Relaxed structures from a DFT study of the reaction O-SiHCl2* + H2O + H2O → O-SiHCl(OH)* + HCl + H2O (co-reactant's ligand exchange; following O-H* + SiHCl3 → O-SiHCl2* + HCl; the grafted Si is bonded to one O of the surface) on α-cristobalite SiO2(101) with 4.9 single silanols per nm²

They can include metastable forms and reference structures, such as a clean host or a free molecule. Learned potentials proposed many of the starting structures, and made any amorphous part.

A slab (ClH17O65Si33), relaxed in r2SCAN+rVV10 with the first 40 atoms held:
116
Lattice="12.8567 0 0 -2.0524 12.6918 0 0 0 25" pbc="T T F"
H 7.08 2.814 6
H 3.353 5.987 6
H -0.375 9.16 6
H 8.755 12.333 6
H 1.73 0.184 6.474
H 10.859 3.357 6.474
H 7.132 6.53 6.474
H 3.405 9.703 6.474
O 5.86 1.102 7.332
O 2.133 4.275 7.332
O 11.262 7.448 7.332
O 7.535 10.621 7.332
Si 6.589 2.542 7.355
Si 2.862 5.715 7.355
Si -0.866 8.888 7.355
Si 8.264 12.061 7.355
Si 2.254 0.294 7.843
O 9.266 0.518 7.774
Si 11.383 3.467 7.843
O 5.539 3.691 7.774
Si 7.656 6.64 7.843
O 1.812 6.864 7.774
Si 3.929 9.813 7.843
O 10.942 10.037 7.774
O 0 2.816 7.898
O 9.129 5.989 7.898
O 5.402 9.162 7.898
O 1.675 12.335 7.898
Si 5.232 0.017 8.345
O 2.383 1.84 8.29
Si 1.505 3.19 8.345
O 11.512 5.013 8.29
Si 10.634 6.363 8.345
O 7.785 8.186 8.29
Si 6.907 9.536 8.345
O 4.058 11.358 8.29
O 7.806 2.577 8.414
O 4.078 5.75 8.414
O 0.351 8.923 8.414
O 9.48 12.096 8.414
Si 9.111 1.724 8.845
Si 1.642 8.063 8.849
Si 10.778 11.238 8.848
O 10.409 2.68 8.862
Si 5.377 4.892 8.858
O 6.679 5.849 8.863
O 2.953 9.012 8.868
O -0.772 12.189 8.866
O 5.283 0.612 9.85
O 1.55 3.837 9.819
O 10.668 7.027 9.814
O 6.905 10.126 9.85
O 8.958 1.154 10.345
O 1.365 7.489 10.33
O 10.555 10.667 10.341
O 5.202 4.314 10.357
O 0.171 2.103 11.212
O 9.216 5.353 11.195
Si 4.657 0.354 11.314
Si 0.909 3.542 11.263
Si 10.022 6.753 11.259
Si 6.312 9.924 11.336
O 1.833 11.624 11.299
O 5.521 8.525 11.445
O 3.626 1.552 11.647
O -0.15 4.705 11.622
O 9.009 7.948 11.646
O 5.333 11.162 11.681
Si 1.934 7.609 11.839
Si -1.736 10.84 11.847
Si 9.475 1.403 11.859
Si 5.694 4.512 11.891
O 3.404 6.958 11.868
O -0.274 10.174 11.964
O 10.932 0.757 12.107
O 7.179 3.91 12.103
O 9.603 2.971 12.221
Si 8.718 4.315 12.342
O 5.784 6.067 12.301
O 2.07 9.156 12.3
O -1.599 12.393 12.262
Si 12.487 1.088 12.361
O 2.079 3.569 12.379
O 11.194 6.736 12.372
Si 4.863 7.397 12.417
O 7.529 9.981 12.406
Si 1.249 10.543 12.35
O 5.8 0.369 12.464
O 8.398 0.685 12.814
Si 3.392 2.706 12.76
O 4.672 3.686 12.839
Si -0.367 5.846 12.75
O 0.929 6.811 12.829
Si 8.832 9.098 12.765
O 10.118 10.063 12.848
Si 5.14 12.311 12.802
O -0.145 1.783 13.819
O 8.929 5.021 13.799
O 1.384 11.245 13.816
O 4.67 7.89 13.927
H 0.761 1.748 14.159
O 3.021 2.016 14.191
H 9.828 4.975 14.154
O -0.743 5.15 14.173
O 8.562 8.42 14.231
H -0.391 4.268 14.339
H 8.634 7.459 14.292
O 5.083 11.654 14.282
H 3.468 1.192 14.406
H 5.28 8.468 14.421
H 1.429 10.666 14.58
H 7.183 9.18 15.064
O 6.302 9.515 15.33
Si 6.035 11.114 15.479
Cl 7.845 12.067 15.464
H 5.342 11.373 16.743
